Relaxed crystal structures

Hf3S4 (P63/m), relaxed in r2SCAN:
{"group": "P6_3/m", "cell": {"a": 9.938, "c": 3.556}, "sites": [["Hf", "6h", 0.4854, 0.1326, 0.25], ["S", "2c", "1/3", "2/3", 0.25], ["S", "6h", 0.3575, 0.3065, 0.25]]}

CaHf7S12 (C2/m), relaxed in r2SCAN:
{"group": "C2/m", "cell": {"a": 6.238, "b": 10.799, "c": 12.751, "beta": 99.47}, "sites": [["Ca", "2a", 0, 0, 0], ["Hf", "2d", 0, 0.5, 0.5], ["Hf", "4i", 0.7515, 0, 0.2691], ["Hf", "8j", 0.7501, 0.3281, 0.2667], ["S", "4i", 0.3805, 0, 0.1515], ["S", "8j", 0.3775, 0.3333, 0.146], ["S", "4i", 0.1237, 0, 0.385], ["S", "8j", 0.1269, 0.3301, 0.387]]}

YHf7S12 (C2/m), relaxed in r2SCAN:
{"group": "C2/m", "cell": {"a": 6.238, "b": 10.784, "c": 12.457, "beta": 99.74}, "sites": [["Y", "2a", 0, 0, 0], ["Hf", "2d", 0, 0.5, 0.5], ["Hf", "4i", 0.755, 0, 0.2621], ["Hf", "8j", 0.7489, 0.3269, 0.2615], ["S", "4i", 0.3806, 0, 0.1428], ["S", "8j", 0.3732, 0.3311, 0.1353], ["S", "4i", 0.1233, 0, 0.3814], ["S", "8j", 0.1278, 0.3312, 0.3843]]}

CaHf7S12 (C2/m), relaxed in r2SCAN:
{"group": "C2/m", "cell": {"a": 6.227, "b": 10.787, "c": 12.922, "beta": 99.42}, "sites": [["Ca", "2a", 0, 0, 0], ["Hf", "2d", 0, 0.5, 0.5], ["Hf", "4i", 0.4204, 0, 0.2612], ["Hf", "8j", 0.419, 0.3326, 0.2628], ["S", "4i", 0.7138, 0, 0.145], ["S", "8j", 0.7129, 0.331, 0.1449], ["S", "4i", 0.1245, 0, 0.382], ["S", "8j", 0.1281, 0.3322, 0.3828]]}

NaHf5S8 (P2/m), relaxed in r2SCAN:
{"group": "P2/m", "cell": {"a": 6.247, "b": 3.593, "c": 13.176, "beta": 100.15}, "sites": [["Na", "1a", 0, 0, 0], ["Hf", "1f", 0, 0.5, 0.5], ["Hf", "2m", 0.4307, 0, 0.263], ["Hf", "2n", 0.9138, 0.5, 0.2625], ["S", "2m", 0.7119, 0, 0.1481], ["S", "2n", 0.2137, 0.5, 0.1511], ["S", "2m", 0.1392, 0, 0.3855], ["S", "2n", 0.6279, 0.5, 0.3828]]}

Hf5NbS8 (Pm), relaxed in r2SCAN:
{"group": "Pm", "cell": {"a": 9.917, "b": 3.561, "c": 9.685, "beta": 118.74}, "sites": [["Nb", "1a", 0.4854, 0, 0.1326], ["Hf", "1a", 0.857, 0, 0.3534], ["Hf", "1a", 0.6407, 0, 0.5139], ["Hf", "1b", 0.5101, 0.5, 0.8893], ["Hf", "1b", 0.128, 0.5, 0.6632], ["Hf", "1b", 0.341, 0.5, 0.4914], ["S", "1a", 0.3262, 0, 0.6796], ["S", "1b", 0.6611, 0.5, 0.3333], ["S", "1a", 0.353, 0, 0.313], ["S", "1a", 0.6964, 0, 0.0519], ["S", "1a", 0.9407, 0, 0.6513], ["S", "1b", 0.6278, 0.5, 0.6936], ["S", "1b", 0.3001, 0.5, 0.9653], ["S", "1b", 0.0451, 0.5, 0.3654]]}

CaHf7S12 (C2), relaxed in r2SCAN:
{"group": "C2", "cell": {"a": 7.256, "b": 22.063, "c": 6.209, "beta": 124.5}, "sites": [["Ca", "2a", 0, 0.0862, 0], ["Hf", "2a", 0, 0.9124, 0], ["Hf", "2a", 0, 0.2562, 0], ["Hf", "2a", 0, 0.7576, 0], ["Hf", "2b", 0, 0.6628, 0.5], ["Hf", "2b", 0, 0.8379, 0.5], ["Hf", "2b", 0, 0.4978, 0.5], ["Hf", "2b", 0, -0.0036, 0.5], ["S", "4c", 0.2511, 0.995, -0.0028], ["S", "4c", 0.2576, 0.1749, 0.0059], ["S", "4c", 0.2381, 0.3368, -0.0101], ["S", "4c", 0.2661, 0.0812, 0.5275], ["S", "4c", 0.2572, 0.2506, 0.5024], ["S", "4c", 0.2423, 0.4156, 0.4925]]}

MgHf7S12 (C2), no spin, relaxed in r2SCAN:
{"group": "C2", "cell": {"a": 7.225, "b": 21.747, "c": 6.211, "beta": 124.92}, "sites": [["Mg", "2a", 0, 0.0844, 0], ["Hf", "2a", 0, 0.913, 0], ["Hf", "2a", 0, 0.2553, 0], ["Hf", "2a", 0, 0.7553, 0], ["Hf", "2b", 0, 0.6624, 0.5], ["Hf", "2b", 0, 0.8379, 0.5], ["Hf", "2b", 0, 0.4987, 0.5], ["Hf", "2b", 0, -0.0029, 0.5], ["S", "4c", 0.2452, 1.0005, -0.0027], ["S", "4c", 0.2502, 0.1705, 0.0033], ["S", "4c", 0.2377, 0.3363, -0.0129], ["S", "4c", 0.2482, 0.0828, 0.4995], ["S", "4c", 0.2551, 0.25, 0.5028], ["S", "4c", 0.2389, 0.4158, 0.4885]]}

MgHf7S12 (C2/m), no spin, relaxed in r2SCAN:
{"group": "C2/m", "cell": {"a": 6.216, "b": 10.751, "c": 12.28, "beta": 99.63}, "sites": [["Mg", "2a", 0, 0, 0], ["Hf", "2d", 0, 0.5, 0.5], ["Hf", "4i", 0.7457, 0, 0.26], ["Hf", "8j", 0.7486, 0.3274, 0.2566], ["S", "4i", 0.3723, 0, 0.1359], ["S", "8j", 0.3764, 0.3365, 0.1308], ["S", "4i", 0.1225, 0, 0.3796], ["S", "8j", 0.1255, 0.3294, 0.3827]]}

CaHf7S12 (Cmcm), relaxed in r2SCAN:
{"group": "Cmcm", "cell": {"a": 10.777, "b": 6.225, "c": 25.411}, "sites": [["Ca", "4c", 0, 0.332, 0.25], ["Hf", "4a", 0, 0, 0], ["Hf", "8f", 0, 0.6686, 0.1149], ["Hf", "16h", 0.3288, 0.6704, 0.1157], ["S", "8f", 0, 0.3376, 0.0569], ["S", "16h", 0.3303, 0.3339, 0.0561], ["S", "8f", 0, 0.0023, 0.1731], ["S", "16h", 0.3337, 0.0021, 0.1756]]}
